Relaxed structures: P4/nmm BiOBr(001) on P42/mnm TiO2(110)

5 cells of BiOBr(001) on 4 of TiO2(110), with [2-10] along [1-12]; the film is strained by +4.5% and −4.7% in the plane and +0.7% along its normal. The learned potential PET-MAD placed the film on the substrate, for up to three pairs of terminations. DFT then relaxed up to 6 Å on each side of the interface, with the rest of the substrate held and the rest of the film rigid, and the same atoms of each slab alone.

The interface (30 Bi, 30 Br, 126 O and 48 Ti atoms), relaxed in r2SCAN+rVV10:
234
Lattice="5.9148 6.4877 0 -5.9148 6.4877 0 0 0 57.6" pbc="T T F"
O -5.905 6.484 7.191
O -2.947 6.484 7.191
O 0.01 6.484 7.191
O 2.967 6.484 7.191
O -1.474 2.026 8.319
O 1.484 2.026 8.319
O -1.473 4.46 8.324
O 1.485 4.46 8.324
Ti -4.418 6.491 8.252
Ti -1.461 6.491 8.252
Ti 1.497 6.491 8.252
Ti 4.454 6.491 8.252
O -1.474 8.514 8.319
O 1.484 8.514 8.319
O -1.473 10.948 8.324
O 1.485 10.948 8.324
Ti -2.954 3.245 8.646
Ti 0.004 3.245 8.646
Ti -2.954 9.732 8.646
Ti 0.003 9.732 8.646
O 0 0.003 9.729
O -2.957 6.491 9.729
O 0 6.491 9.729
O 2.958 6.491 9.729
O 0 3.242 10.443
O -2.957 9.73 10.443
O 0 9.73 10.443
O 2.957 9.73 10.443
Ti -5.903 6.487 11.581
Ti -2.946 6.487 11.581
Ti 0.012 6.487 11.581
Ti 2.969 6.487 11.581
O -4.437 5.187 11.69
O -1.48 5.187 11.69
O 1.478 5.187 11.69
O 4.435 5.187 11.69
O -4.437 7.786 11.69
O -1.479 7.786 11.69
O 1.478 7.786 11.69
O 4.436 7.786 11.69
Ti -1.479 3.243 11.802
Ti 1.478 3.243 11.802
Ti -1.479 9.731 11.802
Ti 1.478 9.731 11.802
O -2.957 3.244 12.977
O 0 3.244 12.977
O 2.957 3.244 12.977
O 0 9.732 12.977
O 0 0 13.681
O -2.957 6.488 13.681
O 0 6.488 13.681
O 2.957 6.488 13.681
O -1.479 1.974 14.951
O 1.479 1.974 14.951
Ti -2.957 3.244 14.951
Ti 0 3.244 14.951
Ti 2.957 3.244 14.951
O -1.479 4.514 14.951
O 1.479 4.514 14.951
Ti -4.436 6.488 14.951
Ti -1.479 6.488 14.951
Ti 1.479 6.488 14.951
Ti 4.436 6.488 14.951
O -1.479 8.462 14.951
O 1.479 8.462 14.951
Ti 0 9.732 14.951
O -1.479 11.001 14.951
O 1.479 11.001 14.951
O 0 0 16.221
O -2.957 6.488 16.221
O 0 6.488 16.221
O 2.957 6.488 16.221
O -2.957 3.244 16.925
O 0 3.244 16.925
O 2.957 3.244 16.925
O 0 9.732 16.925
Ti 0 0 18.195
Ti -1.479 3.244 18.195
Ti 1.479 3.244 18.195
O -4.436 5.218 18.195
O -1.479 5.218 18.195
O 1.479 5.218 18.195
O 4.436 5.218 18.195
Ti -2.957 6.488 18.195
Ti 0 6.488 18.195
Ti 2.957 6.488 18.195
O -4.436 7.758 18.195
O -1.479 7.758 18.195
O 1.479 7.758 18.195
O 4.436 7.758 18.195
Ti -1.479 9.732 18.195
Ti 1.479 9.732 18.195
O -2.957 3.244 19.465
O 0 3.244 19.465
O 2.957 3.244 19.465
O 0 9.732 19.465
O 0 0 20.169
O -2.957 6.488 20.169
O 0 6.488 20.169
O 2.957 6.488 20.169
O 1.479 1.949 21.437
O -1.479 1.95 21.434
O -1.479 4.544 21.445
O 1.478 4.543 21.442
Ti -4.434 6.56 21.361
Ti -1.481 6.56 21.361
Ti 1.477 6.561 21.352
Ti 4.438 6.561 21.352
O -1.478 8.437 21.436
O 1.478 8.438 21.433
O -1.478 11.03 21.441
O 1.478 11.031 21.444
Ti -2.958 3.303 21.539
Ti 0 3.304 21.536
Ti 2.958 3.304 21.538
Ti -0.001 9.792 21.538
O -2.957 6.492 22.726
O 0.003 6.496 22.716
O 2.957 6.491 22.71
O 5.912 6.487 22.715
O 0 3.241 23.389
O -2.952 9.732 23.389
O 0 9.729 23.394
O 2.952 9.726 23.389
Ti -2.957 6.484 24.542
Ti 0.003 6.481 24.523
Ti 2.958 6.484 24.513
Ti 5.912 6.487 24.522
O -4.442 5.267 24.828
O -1.471 5.266 24.816
O 1.484 5.261 24.812
O 4.431 5.267 24.842
O -4.444 7.702 24.821
O -1.472 7.701 24.834
O 1.485 7.701 24.848
O 4.431 7.707 24.817
Ti -1.473 3.24 24.854
Ti 1.474 3.238 24.854
Ti -1.48 9.723 24.856
Ti 1.481 9.73 24.856
O 0 3.242 25.926
O -2.947 3.272 25.916
O -2.967 9.698 25.916
O 0 9.729 25.921
Br -2.964 6.492 28.248
Br -0.619 1.189 28.357
Br 0.603 5.312 28.354
Br 1.743 9.011 28.53
Br -1.757 10.466 28.527
Bi 1.777 2.6 29.982
Bi -1.792 3.9 29.982
Bi 2.95 6.494 29.986
Bi -0.578 7.788 29.98
Bi 0.564 11.688 29.98
O -0.007 3.249 31.244
O 2.345 4.539 31.194
O -1.198 5.835 31.168
O -4.732 7.154 31.168
O 3.555 8.449 31.194
O -0.007 9.738 31.21
O -3.535 4.543 31.265
O 4.74 5.845 31.29
O 1.16 7.142 31.29
O -2.394 8.444 31.264
Bi -0.599 1.304 32.473
Bi 0.583 5.196 32.473
Bi -2.965 6.494 32.465
Bi 1.768 9.094 32.479
Bi -1.783 10.382 32.479
Br 1.767 2.601 34.034
Br -1.782 3.899 34.034
Br 2.95 6.494 34.034
Br -0.599 7.791 34.034
Br 0.584 11.684 34.034
Br -0.603 1.303 36.608
Br 0.58 5.196 36.608
Br -2.969 6.493 36.608
Br 1.763 9.088 36.608
Br -1.786 10.386 36.608
Bi 1.764 2.603 38.167
Bi -1.785 3.9 38.167
Bi 2.947 6.495 38.167
Bi -0.602 7.793 38.167
Bi 0.581 11.686 38.167
O 2.356 4.546 39.382
O -1.193 5.843 39.382
O -4.742 7.141 39.382
O 3.539 8.438 39.382
O -0.01 9.736 39.382
O -0.01 3.251 39.459
O -3.559 4.548 39.459
O 4.722 5.846 39.459
O 1.173 7.143 39.459
O -2.376 8.441 39.459
Bi -0.601 1.303 40.675
Bi 0.582 5.196 40.675
Bi -2.967 6.494 40.675
Bi 1.765 9.089 40.675
Bi -1.784 10.386 40.675
Br 1.767 2.601 42.236
Br -1.782 3.899 42.236
Br 2.95 6.494 42.236
Br -0.599 7.791 42.236
Br 0.584 11.684 42.236
Br -0.603 1.303 44.81
Br 0.58 5.196 44.81
Br -2.969 6.493 44.81
Br 1.763 9.088 44.81
Br -1.786 10.386 44.81
Bi 1.763 2.61 46.358
Bi -1.786 3.907 46.358
Bi 2.946 6.502 46.358
Bi -0.603 7.8 46.358
Bi 0.58 11.692 46.358
O -0.012 3.254 47.646
O -3.561 4.552 47.646
O 2.352 4.553 47.566
O 4.72 5.849 47.646
O -1.197 5.851 47.566
O -4.745 7.149 47.566
O 1.171 7.147 47.646
O -2.378 8.445 47.646
O 3.535 8.446 47.566
O -0.014 9.743 47.566
Bi -0.607 1.303 48.85
Bi 0.576 5.196 48.85
Bi -2.973 6.494 48.85
Bi 1.759 9.089 48.85
Bi -1.79 10.386 48.85
Br 1.762 2.611 50.446
Br -1.787 3.909 50.446
Br 2.945 6.504 50.446
Br -0.604 7.802 50.446
Br 0.579 11.694 50.446

The strained slab of P4/nmm BiOBr(001) alone (30 Bi, 30 Br and 30 O atoms), relaxed in r2SCAN+rVV10:
90
Lattice="5.9148 6.4877 0 -5.9148 6.4877 0 0 0 35.84" pbc="T T F"
Br -0.598 1.305 6.894
Br 0.585 5.197 6.894
Br -2.964 6.495 6.894
Br 1.768 9.09 6.894
Br -1.781 10.388 6.894
Bi 1.766 2.597 8.49
Bi -1.783 3.895 8.49
Bi 2.949 6.49 8.49
Bi -0.6 7.787 8.49
Bi 0.583 11.68 8.49
O 2.358 4.546 9.693
O -1.191 5.844 9.693
O -4.74 7.141 9.693
O 3.541 8.439 9.693
O -0.008 9.736 9.693
O -0.008 3.245 9.778
O -3.557 4.543 9.778
O 4.724 5.84 9.778
O 1.175 7.138 9.778
O -2.374 8.435 9.778
Bi -0.6 1.303 10.985
Bi 0.583 5.196 10.985
Bi -2.966 6.493 10.985
Bi 1.766 9.088 10.985
Bi -1.783 10.386 10.985
Br 1.766 2.593 12.534
Br -1.782 3.891 12.534
Br 2.95 6.486 12.534
Br -0.599 7.783 12.534
Br 0.584 11.676 12.534
Br -0.603 1.295 15.109
Br 0.58 5.187 15.109
Br -2.969 6.485 15.109
Br 1.763 9.08 15.109
Br -1.786 10.377 15.109
Bi 1.764 2.595 16.668
Bi -1.785 3.892 16.668
Bi 2.947 6.487 16.668
Bi -0.602 7.785 16.668
Bi 0.581 11.677 16.668
O 2.356 4.537 17.883
O -1.193 5.835 17.883
O -4.742 7.133 17.883
O 3.539 8.43 17.883
O -0.01 9.728 17.883
O -0.01 3.243 17.959
O -3.559 4.54 17.959
O 4.722 5.838 17.959
O 1.173 7.135 17.959
O -2.376 8.433 17.959
Bi -0.601 1.295 19.175
Bi 0.582 5.188 19.175
Bi -2.967 6.485 19.175
Bi 1.765 9.08 19.175
Bi -1.784 10.378 19.175
Br 1.766 2.593 20.736
Br -1.782 3.891 20.736
Br 2.95 6.486 20.736
Br -0.599 7.783 20.736
Br 0.584 11.676 20.736
Br -0.603 1.295 23.311
Br 0.58 5.187 23.311
Br -2.969 6.485 23.311
Br 1.763 9.08 23.311
Br -1.786 10.377 23.311
Bi 1.763 2.601 24.858
Bi -1.786 3.899 24.858
Bi 2.946 6.494 24.858
Bi -0.603 7.792 24.858
Bi 0.58 11.684 24.858
O -0.012 3.246 26.146
O -3.561 4.544 26.146
O 2.352 4.545 26.067
O -1.197 5.843 26.067
O 4.72 5.841 26.146
O -4.746 7.14 26.067
O 1.171 7.139 26.146
O -2.378 8.437 26.146
O 3.535 8.438 26.067
O -0.014 9.735 26.067
Bi -0.607 1.295 27.351
Bi 0.576 5.188 27.351
Bi -2.973 6.485 27.351
Bi 1.759 9.081 27.351
Bi -1.79 10.378 27.351
Br 1.762 2.603 28.946
Br -1.787 3.901 28.946
Br 2.945 6.496 28.946
Br -0.604 7.793 28.946
Br 0.579 11.686 28.946
